Relaxed structures from a DFT study of the (334)[1-10] symmetric tilt grain boundary in C11b WSi2

They can include metastable forms and reference structures, such as a clean host or a free molecule. Learned potentials proposed many of the starting structures, and made any amorphous part.

One form of the boundary (68 Si and 34 W atoms), relaxed in r2SCAN:
102
Lattice="4.5419 0 0 -2.2709 12.5559 0 0 0 24.8376" pbc="T T T"
Si 1.721 2.194 0.032
Si -0.547 7.891 0.266
W 3.994 0.983 0.507
Si 1.721 6.66 0.766
Si -0.548 12.34 0.967
W -0.548 5.458 1.22
Si 1.717 11.108 1.488
Si 1.726 4.253 1.69
W -0.55 9.908 1.94
Si 3.994 3.007 2.132
Si 1.726 8.715 2.416
W 1.72 1.819 2.608
Si -0.548 7.48 2.898
Si 3.986 0.575 3.109
W 1.738 6.259 3.372
Si -0.554 11.94 3.562
Si -0.521 5.033 3.771
W 1.717 10.71 4.048
Si 1.737 3.813 4.265
Si -0.586 9.535 4.608
W 4.01 2.593 4.667
Si 1.655 8.322 5.007
Si 1.753 1.426 5.177
W -0.564 6.991 5.436
Si 3.998 0.232 5.916
Si 1.714 5.9 5.973
W -0.575 11.632 6.053
Si 3.594 4.474 6.209
Si 0.392 2.621 7.063
Si 2.839 8.319 7.081
W 0.55 9.473 7.206
Si -1.881 10.718 7.875
W 0.549 5.112 8.046
Si 0.59 12.093 8.169
Si 2.846 6.176 8.439
W 0.535 0.643 8.676
Si 0.533 7.501 8.942
Si 2.813 1.869 9.172
W 2.827 8.723 9.464
Si 0.548 3.107 9.574
Si 0.538 9.942 9.838
W 2.807 4.269 10.177
Si -1.713 11.171 10.358
Si 0.544 5.478 10.597
W 0.551 12.38 10.791
Si 2.812 6.691 11.056
Si 0.554 1.049 11.254
W 0.546 7.926 11.534
Si 2.821 2.26 11.766
Si 2.816 9.122 12.01
W 0.546 3.456 12.257
Si 0.55 10.362 12.451
Si 2.818 4.664 12.685
W -1.723 11.572 12.926
Si 0.55 5.896 13.185
Si 2.819 0.216 13.386
W 2.819 7.098 13.639
Si 0.554 1.448 13.906
Si 0.545 8.303 14.109
W 2.821 2.648 14.359
Si -1.723 9.549 14.551
Si 0.545 3.841 14.835
W 0.551 10.737 15.027
Si 2.819 5.075 15.317
Si -1.715 11.981 15.528
W 0.533 6.297 15.791
Si 2.825 0.616 15.98
Si 2.792 7.522 16.189
W 0.554 1.846 16.467
Si 0.534 8.743 16.683
Si 2.857 3.021 17.027
W -1.739 9.963 17.086
Si 0.616 4.234 17.426
Si 0.518 11.13 17.595
W 2.835 5.565 17.855
Si -1.727 12.324 18.334
Si 0.557 6.655 18.392
W 2.846 0.924 18.472
Si -1.323 8.082 18.628
Si -0.568 4.237 19.499
Si 1.879 9.935 19.482
W 1.721 3.083 19.625
Si 4.152 1.838 20.294
W 1.722 7.444 20.465
Si 1.681 0.463 20.587
Si -0.575 6.38 20.857
W 1.736 11.913 21.095
Si 1.738 5.055 21.361
Si -0.542 10.687 21.591
W -0.556 3.833 21.883
Si 1.723 9.448 21.992
Si 1.733 2.614 22.256
W -0.536 8.287 22.596
Si 3.984 1.385 22.777
Si 1.727 7.078 23.016
W 1.72 0.176 23.209
Si -0.541 5.865 23.475
Si 1.717 11.507 23.673
W 1.725 4.63 23.953
Si -0.55 10.296 24.185
Si -0.545 3.434 24.429
W 1.725 9.1 24.675

One form of the boundary (68 Si and 34 W atoms), relaxed in r2SCAN:
102
Lattice="4.5419 0 0 -2.2709 12.5559 0 0 0 24.5061" pbc="T T T"
Si -0.568 3.757 0.212
W 1.703 9.417 0.441
Si 1.703 2.521 0.671
Si -0.57 8.205 0.899
W 3.975 1.322 1.179
Si 1.706 6.976 1.357
Si 1.702 0.111 1.616
W -0.567 5.758 1.841
Si 1.688 11.433 2.131
Si 1.713 4.556 2.315
W -0.583 10.229 2.552
Si -0.568 3.343 2.852
Si 1.683 9.022 2.976
W 1.718 2.137 3.29
Si -0.579 7.812 3.49
Si 3.993 0.924 3.805
W 1.662 6.606 3.883
Si -0.575 12.219 4.164
Si -0.519 5.438 4.421
W 1.724 10.97 4.7
Si 1.6 4.181 4.891
Si -0.594 9.737 5.249
Si 1.754 8.541 5.431
W 4.003 2.96 5.517
Si 1.84 1.607 5.775
W 2.834 5.507 6.545
Si 0.575 6.614 6.539
Si 3.982 0.336 6.596
W -0.573 11.785 6.59
Si 2.976 7.885 7.36
W 0.596 9.238 7.618
Si 0.619 2.263 7.704
Si 2.813 3.459 7.886
Si -1.807 10.459 8.244
W 0.588 4.692 8.435
Si 0.617 11.716 8.714
Si 2.831 5.941 8.972
W 0.526 0.328 9.252
Si 0.587 7.202 9.33
Si 2.828 1.534 9.645
W 2.854 8.415 9.845
Si 0.547 2.744 10.159
Si 0.567 9.621 10.283
W 2.824 3.951 10.583
Si -1.694 10.834 10.821
Si 0.553 5.155 11.004
W 0.568 12.036 11.295
Si 2.838 6.389 11.519
Si 0.571 0.698 11.778
W 0.569 7.6 11.956
Si 2.836 1.927 12.237
Si 2.839 8.799 12.465
W 0.568 3.139 12.694
Si 0.568 10.034 12.924
Si 2.841 4.351 13.152
W -1.704 11.234 13.432
Si 0.565 5.579 13.61
Si 0.569 12.445 13.869
W 2.838 6.797 14.094
Si 0.583 1.123 14.384
Si 0.558 8 14.568
W 2.854 2.327 14.805
Si 2.839 9.213 15.105
Si 0.588 3.534 15.229
W 0.553 10.419 15.543
Si 2.85 4.744 15.743
W 0.609 5.95 16.136
Si -1.722 11.632 16.058
Si 2.846 0.337 16.417
Si 2.79 7.117 16.674
W 0.547 1.586 16.953
Si 0.671 8.375 17.144
Si 2.865 2.819 17.503
Si 0.517 4.015 17.684
W -1.732 9.596 17.77
Si 0.431 10.949 18.028
W 2.844 0.771 18.843
Si 1.696 5.942 18.792
W -0.563 7.049 18.798
Si -1.711 12.22 18.849
Si -0.705 4.671 19.613
W 1.675 3.318 19.871
Si 1.652 10.293 19.957
Si -0.542 9.097 20.139
Si 4.078 2.097 20.497
W 1.683 7.864 20.688
Si 1.654 0.84 20.967
Si -0.56 6.615 21.225
W 1.745 12.228 21.505
Si 1.684 5.354 21.583
Si -0.557 11.022 21.898
W -0.583 4.141 22.098
Si 1.723 9.812 22.412
Si 1.704 2.935 22.536
W -0.553 8.605 22.836
Si 3.965 1.722 23.074
Si 1.718 7.401 23.257
W 1.703 0.519 23.548
Si -0.567 6.167 23.772
Si 1.7 11.857 24.032
W 1.702 4.956 24.209
Si -0.565 10.629 24.49

One form of the boundary (68 Si and 34 W atoms), relaxed in r2SCAN:
102
Lattice="4.5419 0 0 -2.2709 12.5559 0 0 0 24.7155" pbc="T T T"
Si -0.602 10.902 0.036
Si -0.599 4.034 0.246
W 1.669 9.693 0.461
Si 1.67 2.796 0.684
Si -0.603 8.495 0.95
W 3.94 1.594 1.178
Si 1.672 7.277 1.435
Si 1.667 0.368 1.651
W -0.601 6.052 1.897
Si 1.673 11.712 2.144
Si 1.678 4.839 2.329
W -0.602 10.506 2.569
Si -0.612 3.619 2.852
Si 1.658 9.315 3.094
W 1.677 2.402 3.23
Si -0.603 8.104 3.561
Si 3.924 1.17 3.782
W 1.648 6.87 3.986
Si -0.547 12.446 4.322
Si -0.56 5.769 4.499
W 1.695 11.288 4.678
Si 1.514 4.411 4.814
W 3.944 3.185 5.471
Si 1.685 2.045 5.614
Si 1.743 8.855 5.598
Si -0.464 10.221 5.882
W 2.822 5.361 6.616
Si 0.58 6.536 6.716
Si -1.663 12.182 6.752
W 2.862 0.778 7.252
Si 2.9 7.708 7.511
Si 0.53 2.065 7.682
W 0.61 8.893 7.959
Si 2.829 3.267 8.057
Si -1.657 10.153 8.342
W 0.592 4.471 8.602
Si 0.622 11.339 8.795
Si 2.863 5.692 9.102
W 0.618 0.033 9.312
Si 0.592 6.914 9.505
Si 2.872 1.233 9.765
W 2.869 8.136 10.045
Si 0.603 2.476 10.242
Si 0.605 9.336 10.487
W 2.869 3.67 10.722
Si -1.668 10.571 10.94
Si 0.595 4.876 11.157
W 0.602 11.774 11.423
Si 2.871 6.107 11.669
Si 0.599 0.426 11.889
W 0.601 7.309 12.129
Si 2.873 1.653 12.394
Si 2.87 8.522 12.604
W 0.602 2.863 12.818
Si 0.601 9.76 13.041
Si 2.874 4.061 13.308
W -1.669 10.962 13.535
Si 0.599 5.279 13.793
Si 0.604 12.188 14.009
W 2.872 6.504 14.255
Si 0.598 0.844 14.501
Si 0.593 7.717 14.687
W 2.873 2.05 14.927
Si 2.883 8.937 15.21
Si 0.613 3.241 15.452
W 0.594 10.154 15.588
Si 2.874 4.452 15.919
Si -1.653 11.386 16.14
W 0.623 5.686 16.343
Si 2.818 0.11 16.68
Si 2.831 6.787 16.857
W 0.575 1.268 17.036
Si 0.757 8.145 17.172
W -1.673 9.371 17.829
Si 0.528 3.701 17.956
Si 0.586 10.511 17.972
Si 2.735 2.335 18.239
W -0.551 7.195 18.973
Si 3.934 0.374 19.11
Si 1.691 6.02 19.074
W -0.591 11.778 19.61
Si -0.629 4.848 19.869
Si 1.741 10.49 20.04
W 1.661 3.663 20.317
Si -0.558 9.289 20.414
Si 3.928 2.403 20.699
W 1.679 8.085 20.959
Si 1.648 1.217 21.153
Si -0.592 6.864 21.46
W 1.653 12.523 21.67
Si 1.679 5.642 21.863
Si -0.601 11.322 22.122
W -0.598 4.42 22.403
Si 1.668 10.08 22.6
Si 1.666 3.22 22.845
W -0.598 8.885 23.079
Si 3.939 1.985 23.298
Si 1.676 7.679 23.515
W 1.669 0.782 23.781
Si -0.6 6.448 24.027
Si 1.671 12.13 24.247
W 1.67 5.247 24.487

One form of the boundary (140 Si and 70 W atoms), relaxed in r2SCAN:
210
Lattice="9.0838 0 0 2.2709 12.5559 0 0 0 25.2829" pbc="T T T"
Si 3.882 10.948 0.028
Si 8.421 10.942 0.044
Si 3.892 4.077 0.321
Si 8.436 4.091 0.353
W 6.156 9.746 0.516
W 10.691 9.747 0.519
Si 6.162 2.847 0.786
Si 1.618 2.85 0.792
Si 3.886 8.54 0.95
Si 8.428 8.539 1.019
W 3.888 1.643 1.262
W 8.424 1.65 1.267
Si 1.624 7.314 1.515
Si 6.182 7.312 1.503
Si 1.607 0.441 1.712
Si 6.149 0.433 1.719
W 3.9 6.084 1.97
W 8.449 6.092 1.988
Si 6.133 11.772 2.16
Si 10.684 11.774 2.158
Si 6.189 4.889 2.446
Si 1.634 4.897 2.455
W 3.861 10.571 2.589
W 8.407 10.556 2.65
Si 3.899 3.645 2.936
Si 8.441 3.679 2.99
Si 6.128 9.348 3.116
Si 10.66 9.359 3.15
W 1.635 2.457 3.37
W 6.181 2.453 3.37
Si 3.903 8.141 3.461
Si 8.452 8.104 3.702
Si 3.887 1.256 3.9
Si 8.429 1.251 3.868
W 6.172 6.903 4.041
W 1.615 6.918 4.1
Si 1.606 0.016 4.279
Si 6.155 0.005 4.306
Si 3.974 5.66 4.549
Si 8.516 5.812 4.67
W 6.132 11.412 4.717
W 10.685 11.414 4.724
Si 1.534 4.458 5.002
Si 6.097 4.467 4.992
Si 3.713 10.095 5.066
Si 8.212 10.096 5.125
W 3.965 3.208 5.596
W 8.498 3.188 5.638
Si 6.246 2.037 5.813
Si 1.733 2.05 5.818
Si 6.217 8.846 5.832
W 3.962 7.755 5.871
Si 1.657 8.796 5.917
W 7.445 5.318 6.875
W 2.835 5.413 6.862
Si 4.982 10.809 6.894
Si 9.534 10.771 6.875
Si 2.945 12.1 6.896
Si 7.462 12.092 6.921
Si 9.669 6.452 7.222
Si 5.292 6.393 7.341
W 2.897 0.74 7.515
W 7.434 0.719 7.496
Si 7.534 7.73 7.79
Si 0.579 2.029 7.926
Si 5.114 2.026 7.93
Si 2.793 7.707 7.956
Si 2.879 3.284 8.32
Si 7.43 3.251 8.347
W 5.258 8.871 8.356
W 9.744 8.88 8.403
Si 2.955 10.11 8.728
Si 7.481 10.102 8.699
W 5.176 4.432 8.93
W 9.718 4.42 8.952
Si 5.236 11.321 9.267
Si 9.768 11.322 9.264
Si 2.895 5.643 9.41
Si 7.474 5.659 9.41
W 2.943 12.542 9.617
W 7.485 12.55 9.618
Si 9.715 6.834 9.922
Si 5.186 6.854 9.918
Si 2.931 1.212 10.059
Si 7.478 1.203 10.052
W 2.924 8.088 10.435
W 7.464 8.089 10.413
Si 0.656 2.427 10.56
Si 5.195 2.419 10.567
Si 5.199 9.286 10.871
Si 9.74 9.286 10.892
W 2.925 3.623 11.049
W 7.457 3.618 11.035
Si 2.927 10.53 11.313
Si 7.473 10.532 11.304
Si 5.186 4.825 11.495
Si 9.732 4.82 11.506
W 5.197 11.737 11.796
W 9.741 11.735 11.795
Si 2.92 6.057 12.035
Si 7.46 6.064 12.013
Si 0.661 0.374 12.216
Si 5.197 0.378 12.209
W 5.193 7.259 12.509
W 9.73 7.256 12.509
Si 2.933 1.614 12.685
Si 7.473 1.607 12.67
Si 2.919 8.465 12.995
Si 7.462 8.479 12.962
W 0.664 2.808 13.161
W 5.198 2.81 13.157
Si 5.193 9.708 13.427
Si 9.737 9.706 13.433
Si 7.469 4.016 13.591
Si 2.927 4.017 13.66
W 2.93 10.906 13.908
W 7.466 10.913 13.903
Si 5.173 5.244 14.145
Si 9.73 5.242 14.157
Si 5.206 12.123 14.361
Si 9.747 12.115 14.354
W 2.906 6.464 14.63
W 7.455 6.472 14.611
Si 0.671 0.782 14.8
Si 5.222 0.784 14.802
Si 5.165 7.667 15.088
Si 9.72 7.659 15.097
W 7.494 1.985 15.23
W 2.947 2 15.292
Si 2.913 8.876 15.632
Si 7.455 8.911 15.578
Si 0.695 3.197 15.792
Si 5.227 3.208 15.757
W 5.173 10.103 16.011
W 9.72 10.099 16.011
Si 7.452 4.415 16.102
Si 2.903 4.452 16.343
Si 2.926 11.305 16.509
Si 7.467 11.3 16.541
W 9.74 5.638 16.742
W 5.183 5.652 16.682
Si 9.749 12.54 16.92
Si 5.2 12.551 16.947
Si 7.381 6.895 17.19
Si 2.839 6.744 17.311
W 0.67 1.142 17.365
W 5.223 1.144 17.359
Si 5.258 8.089 17.634
Si 9.82 8.098 17.643
Si 7.642 2.46 17.707
Si 3.142 2.46 17.767
W 7.39 9.348 18.237
W 2.856 9.368 18.279
Si 5.138 3.71 18.474
W 7.393 4.801 18.513
Si 5.109 10.519 18.455
Si 9.622 10.506 18.46
Si 9.697 3.76 18.558
Si 8.41 0.456 19.538
Si 6.372 1.746 19.535
Si 1.821 1.785 19.517
W 8.52 7.143 19.503
W 3.91 7.238 19.517
Si 3.893 0.463 19.562
Si 1.686 6.103 19.863
Si 6.062 6.163 19.982
W 3.921 11.836 20.138
W 8.458 11.816 20.157
Si 3.821 4.826 20.431
Si 8.561 4.849 20.597
Si 6.241 10.53 20.572
Si 10.776 10.527 20.567
W 1.611 3.676 21.045
W 6.096 3.685 20.998
Si 3.925 9.305 20.989
Si 8.476 9.271 20.962
Si 3.873 2.454 21.341
Si 8.4 2.446 21.37
W 1.637 8.136 21.593
W 6.178 8.123 21.572
Si 1.586 1.234 21.905
Si 6.119 1.235 21.909
Si 3.881 6.897 22.051
Si 8.46 6.912 22.052
W 3.87 0.006 22.26
W 8.412 0.014 22.258
Si 1.64 5.722 22.563
Si 6.168 5.702 22.559
Si 8.424 11.343 22.7
Si 3.877 11.353 22.693
W 3.89 4.467 23.054
W 8.431 4.468 23.076
Si 6.159 10.136 23.208
Si 10.699 10.129 23.201
Si 1.615 3.27 23.533
Si 6.156 3.27 23.512
W 3.897 8.938 23.676
W 8.43 8.933 23.69
Si 3.882 2.024 23.946
Si 8.428 2.026 23.955
Si 1.622 7.736 24.148
Si 6.169 7.731 24.136
W 1.614 0.821 24.436
W 6.158 0.819 24.437
Si 3.894 6.492 24.654
Si 8.434 6.499 24.677
Si 6.158 12.178 24.851
Si 10.694 12.182 24.858
W 1.625 5.3 25.15
W 6.162 5.297 25.151

The cleaved cell (68 Si and 34 W atoms, net moment 0.4 μB), relaxed in r2SCAN with forces of up to 0.11 eV/Å left:
102
Lattice="4.5419 0 0 -2.2709 12.5559 0 0 0 37.8376" pbc="T T F"
Si 2.817 8.768 6.776
Si 0.836 2.606 7.402
W 0.547 9.502 7.513
Si 2.859 3.965 7.71
Si -1.725 10.805 7.912
W 0.547 5.029 8.259
Si 0.546 11.982 8.355
Si 2.814 6.271 8.579
W 0.538 0.647 8.886
Si 0.549 7.499 8.931
Si 2.83 1.852 9.105
W 2.817 8.742 9.545
Si 0.537 3.065 9.833
Si 0.546 9.932 9.979
W 2.817 4.275 10.292
Si -1.724 11.155 10.476
Si 0.547 5.495 10.714
W 0.545 12.365 10.95
Si 2.816 6.71 11.154
Si 0.545 1.024 11.403
W 0.545 7.914 11.645
Si 2.813 2.244 11.88
Si 2.816 9.126 12.093
W 0.543 3.464 12.398
Si 0.546 10.363 12.562
Si 2.815 4.673 12.838
W -1.724 11.572 13.067
Si 0.548 5.899 13.309
Si 2.818 0.216 13.527
W 2.816 7.104 13.752
Si 0.552 1.446 14.042
Si 0.542 8.31 14.218
W 2.819 2.652 14.493
Si -1.726 9.547 14.669
Si 0.542 3.844 14.979
W 0.549 10.738 15.154
Si 2.817 5.081 15.446
Si -1.717 11.983 15.654
W 0.531 6.303 15.913
Si 2.826 0.616 16.114
Si 2.79 7.527 16.313
W 0.553 1.847 16.612
Si 0.532 8.744 16.801
Si 2.855 3.025 17.161
W -1.742 9.963 17.21
Si 0.614 4.24 17.559
Si 0.516 11.132 17.721
W 2.834 5.568 17.982
Si 0.557 6.657 18.519
Si -1.73 12.319 18.478
W 2.843 0.925 18.603
Si -1.323 8.081 18.751
Si -0.569 4.246 19.632
Si 1.882 9.935 19.606
W 1.719 3.088 19.752
Si 4.153 1.846 20.416
W 1.726 7.446 20.591
Si 1.685 0.477 20.718
Si -0.57 6.384 20.989
W 1.741 11.916 21.215
Si 1.742 5.06 21.496
Si -0.537 10.686 21.714
W -0.549 3.838 22.014
Si 1.73 9.45 22.117
Si 1.738 2.621 22.388
W -0.528 8.288 22.722
Si 3.99 1.396 22.9
Si 1.734 7.074 23.144
W 1.726 0.182 23.332
Si -0.534 5.866 23.618
Si 1.723 11.508 23.792
W 1.732 4.635 24.088
Si -0.544 10.299 24.304
Si -0.539 3.435 24.57
W 1.729 9.104 24.787
Si 1.727 2.207 25.003
Si -0.541 7.883 25.233
W 4.001 0.993 25.46
Si 1.731 6.656 25.744
Si -0.542 12.336 25.925
W -0.54 5.447 26.204
Si 1.728 11.113 26.422
Si 1.73 4.245 26.701
W -0.543 9.902 26.894
Si -0.541 3.017 27.137
Si 1.728 8.681 27.366
W 1.731 1.796 27.552
Si -0.541 7.462 27.855
Si 4.001 0.594 28.063
W 1.73 6.276 28.303
Si -0.542 11.939 28.526
Si -0.541 5.02 28.913
W 1.729 10.742 28.953
Si 1.731 3.774 29.295
W 4.002 2.547 29.585
Si -0.541 9.523 29.562
Si 1.73 8.338 29.912
Si 1.732 1.423 30.16
W -0.541 7.05 30.325
Si 4.003 0.131 30.673
W -0.539 11.568 30.954
Si 1.73 6.304 31.061

The cleaved cell (68 Si and 34 W atoms), relaxed in r2SCAN:
102
Lattice="4.5419 0 0 -2.2709 12.5559 0 0 0 37.8376" pbc="T T F"
Si 2.812 8.729 6.737
Si 0.549 2.624 7.393
W 0.541 9.481 7.47
Si -1.729 10.796 7.844
W 0.543 5.017 8.156
Si 0.543 11.974 8.295
Si 2.813 6.164 8.508
W 0.542 0.652 8.822
Si 0.542 7.478 8.911
Si 2.813 1.843 9.219
W 2.813 8.733 9.494
Si 0.54 3.112 9.742
Si 0.542 9.926 9.926
W 2.812 4.269 10.26
Si -1.728 11.147 10.42
Si 0.541 5.491 10.642
W 0.543 12.374 10.892
Si 2.813 6.7 11.074
Si 0.542 1.032 11.34
W 0.542 7.916 11.592
Si 2.812 2.244 11.851
Si 2.813 9.117 12.038
W 0.54 3.454 12.338
Si 0.542 10.35 12.518
Si 2.812 4.674 12.751
W -1.728 11.563 13.01
Si 0.545 5.893 13.246
Si 2.813 0.21 13.464
W 2.814 7.099 13.697
Si 0.548 1.44 13.984
Si 0.539 8.301 14.164
W 2.815 2.647 14.441
Si 2.813 9.542 14.609
Si 0.539 3.844 14.911
W 0.547 10.734 15.099
Si 2.814 5.076 15.383
Si -1.72 11.976 15.598
W 0.528 6.298 15.857
Si 2.823 0.611 16.053
Si 2.788 7.522 16.251
W 0.549 1.842 16.551
Si 0.529 8.74 16.743
Si 2.854 3.023 17.101
W -1.743 9.959 17.154
Si 0.611 4.235 17.497
Si 0.513 11.128 17.664
W 2.831 5.565 17.922
Si -1.732 12.316 18.417
W 2.84 0.924 18.543
Si 0.555 6.648 18.459
Si -1.326 8.077 18.692
Si 1.88 9.935 19.547
Si -0.573 4.24 19.571
W 1.715 3.084 19.691
Si 4.149 1.842 20.361
W 1.718 7.444 20.527
Si 1.679 0.473 20.661
Si -0.577 6.381 20.926
W 1.735 11.915 21.157
Si 1.737 5.057 21.432
Si -0.543 10.689 21.657
W -0.556 3.834 21.951
Si 1.722 9.451 22.056
Si 1.733 2.618 22.331
W -0.536 8.289 22.657
Si 3.984 1.391 22.848
Si 1.727 7.077 23.079
W 1.72 0.179 23.276
Si -0.54 5.865 23.542
Si 1.717 11.513 23.738
W 1.725 4.63 24.023
Si -0.551 10.302 24.247
Si -0.546 3.432 24.513
W 1.722 9.108 24.729
Si 1.721 2.197 24.95
Si -0.549 7.891 25.169
W 3.994 0.992 25.405
Si 1.724 6.663 25.661
Si -0.549 12.349 25.882
W -0.547 5.451 26.119
Si 1.721 11.115 26.374
Si 1.727 4.229 26.626
W -0.551 9.902 26.846
Si 3.995 3.009 27.095
Si 1.722 8.696 27.318
W 1.725 1.794 27.519
Si -0.551 7.485 27.787
Si 3.992 0.592 28.009
W 1.721 6.264 28.209
Si -0.55 11.939 28.475
Si -0.541 5.052 28.669
W 1.719 10.741 28.914
Si 1.709 3.837 29.387
Si -0.555 9.525 29.532
W 4.001 2.616 29.603
Si 1.724 8.261 29.904
Si 1.719 1.413 30.113
W -0.55 7.02 30.235
Si 3.997 0.14 30.602
Si 1.681 5.964 30.789
W -0.545 11.579 30.894
Si 3.698 4.583 31.101
